Relaxed structures: Al0.75Ga0.25N/Al0.8125Ga0.1875N on GaN(0001)

Each layer is strained to the substrate's lattice, and an alloy is one quasirandom cell.

A superlattice of the two layers (38 Al, 10 Ga and 48 N atoms), relaxed in r2SCAN:
96
Lattice="6.364 0 0 -3.182 5.5114 0 0 0 29.804" pbc="T T T"
N 1.591 0.919 0.655
N 4.774 0.922 0.666
N -0.003 3.672 0.661
N 3.185 3.673 0.665
Al 0.002 1.833 1.218
Al 3.181 1.835 1.221
Al -1.592 4.596 1.216
Al 1.593 4.594 1.214
N 0.003 1.795 3.114
N 3.179 1.835 3.129
N -1.625 4.617 3.109
N 1.626 4.613 3.113
Al 1.592 0.918 3.698
Al 4.773 0.921 3.687
Ga -0.002 3.674 3.69
Al 3.185 3.673 3.683
N 1.591 0.916 5.611
N 4.774 0.957 5.591
N -0.035 3.656 5.644
N 3.219 3.656 5.583
Al 0.001 1.833 6.177
Al 3.182 1.84 6.163
Al -1.597 4.593 6.185
Ga 1.598 4.593 6.187
N -0.001 1.875 8.076
N 3.181 1.88 8.064
N -1.595 4.553 8.095
N 1.593 4.555 8.153
Ga 1.593 0.921 8.681
Ga 4.769 0.927 8.694
Al -0.007 3.673 8.686
Al 3.187 3.671 8.691
N 1.593 0.921 10.646
N -0.004 3.672 10.598
N 3.184 3.669 10.599
N 4.769 0.923 10.658
Al 0.001 1.841 11.178
Al 3.179 1.842 11.193
Al -1.593 4.589 11.167
Al 1.591 4.587 11.165
N 0.002 1.801 13.071
N 3.178 1.839 13.098
N -1.625 4.611 13.064
N 1.623 4.608 13.069
Al 4.775 0.919 13.639
Al 3.184 3.676 13.646
Al 1.587 0.916 13.651
Ga -0.004 3.673 13.661
N 4.809 0.938 15.541
N 3.218 3.696 15.545
N 1.555 0.897 15.563
N -0.035 3.655 15.625
Al 0.001 1.83 16.16
Ga 3.182 1.836 16.151
Al -1.596 4.597 16.163
Ga 1.597 4.597 16.163
N -0.001 1.832 18.069
N 3.183 1.837 18.118
N -1.595 4.594 18.071
N 1.594 4.594 18.129
Al 1.587 0.916 18.641
Al -0.005 3.671 18.638
Al 4.776 0.922 18.654
Al 3.187 3.675 18.654
N 1.591 0.918 20.539
N 4.773 0.922 20.55
N -0.003 3.672 20.542
N 3.185 3.672 20.55
Al 0.002 1.835 21.098
Al 3.18 1.836 21.106
Al -1.592 4.595 21.098
Al 1.592 4.593 21.095
N 0.003 1.797 22.991
N 3.179 1.835 23.015
N -1.623 4.615 22.992
N 1.623 4.611 22.995
Al 1.589 0.917 23.576
Al 4.775 0.92 23.564
Ga -0.002 3.673 23.58
Al 3.185 3.675 23.565
N 1.556 0.898 25.486
N 4.81 0.939 25.465
N -0.034 3.654 25.544
N 3.219 3.695 25.465
Al 0.002 1.831 26.082
Ga 3.184 1.838 26.072
Al -1.594 4.597 26.082
Ga 1.598 4.596 26.085
N 0 1.833 27.991
N 3.184 1.837 28.04
N -1.594 4.594 27.991
N 1.594 4.595 28.05
Al 1.588 0.916 28.561
Al 4.777 0.922 28.575
Al -0.005 3.671 28.561
Al 3.188 3.675 28.576

A superlattice of the two layers (39 Al, 9 Ga and 48 N atoms), relaxed in r2SCAN:
96
Lattice="6.364 0 0 -3.182 5.5114 0 0 0 29.804" pbc="T T T"
N 0.004 1.795 0.629
N 3.18 1.835 0.645
N -1.625 4.617 0.625
N 1.626 4.613 0.629
Al 1.592 0.918 1.215
Al 4.773 0.921 1.205
Ga -0.002 3.675 1.207
Al 3.185 3.673 1.201
N 1.591 0.916 3.131
N 4.774 0.957 3.111
N 3.219 3.657 3.103
N -0.034 3.657 3.163
Al 0.001 1.833 3.698
Al 3.182 1.84 3.684
Al -1.596 4.593 3.706
Ga 1.598 4.593 3.708
N 0 1.876 5.599
N 3.182 1.88 5.588
N -1.594 4.554 5.618
N 1.593 4.554 5.677
Ga 1.593 0.921 6.206
Ga 4.77 0.927 6.218
Al -0.006 3.673 6.212
Al 3.187 3.671 6.216
N -0.004 3.672 8.128
N 3.185 3.669 8.125
N 1.593 0.921 8.173
N 4.77 0.923 8.184
Al 0.001 1.84 8.708
Al 3.18 1.842 8.718
Al -1.594 4.59 8.697
Al 1.593 4.588 8.693
N 0.003 1.798 10.604
N 3.178 1.839 10.623
N -1.627 4.613 10.596
N 1.626 4.609 10.6
Al 1.591 0.918 11.184
Al 4.772 0.921 11.172
Ga -0.003 3.674 11.185
Al 3.184 3.673 11.179
N 1.59 0.917 13.1
N 4.773 0.959 13.077
N -0.035 3.655 13.141
N 3.218 3.655 13.082
Al 0 1.829 13.674
Al 3.182 1.836 13.659
Al -1.597 4.597 13.677
Ga 1.597 4.597 13.679
N -0.002 1.833 15.578
N 3.182 1.837 15.568
N -1.595 4.593 15.579
N 1.593 4.594 15.637
Al 1.593 0.919 16.135
Al 4.77 0.925 16.149
Al -0.007 3.67 16.144
Al 3.186 3.667 16.149
N 1.594 0.92 18.036
N 4.769 0.923 18.047
N -0.004 3.672 18.046
N 3.184 3.668 18.047
Al 0.001 1.834 18.598
Al 3.179 1.835 18.611
Al -1.593 4.595 18.597
Al 1.592 4.593 18.594
N 0.003 1.796 20.494
N 3.179 1.835 20.52
N -1.625 4.615 20.493
N 1.623 4.611 20.497
Al 1.588 0.916 21.081
Al 4.775 0.919 21.069
Ga -0.003 3.672 21.082
Al 3.184 3.675 21.068
N 1.556 0.898 22.992
N 4.81 0.939 22.97
N -0.034 3.654 23.049
N 3.219 3.696 22.97
Al 0.002 1.831 23.589
Ga 3.183 1.837 23.577
Al -1.595 4.597 23.589
Ga 1.598 4.596 23.592
N 0 1.834 25.499
N 3.183 1.838 25.547
N -1.594 4.594 25.499
N 1.594 4.594 25.559
Al 1.588 0.917 26.071
Al 4.777 0.923 26.084
Al -0.005 3.671 26.071
Al 3.188 3.675 26.085
N 1.591 0.919 27.971
N 4.774 0.922 27.982
N -0.002 3.672 27.978
N 3.185 3.673 27.982
Al 0.002 1.834 28.536
Al 3.181 1.836 28.539
Al -1.592 4.596 28.534
Al 1.593 4.594 28.531
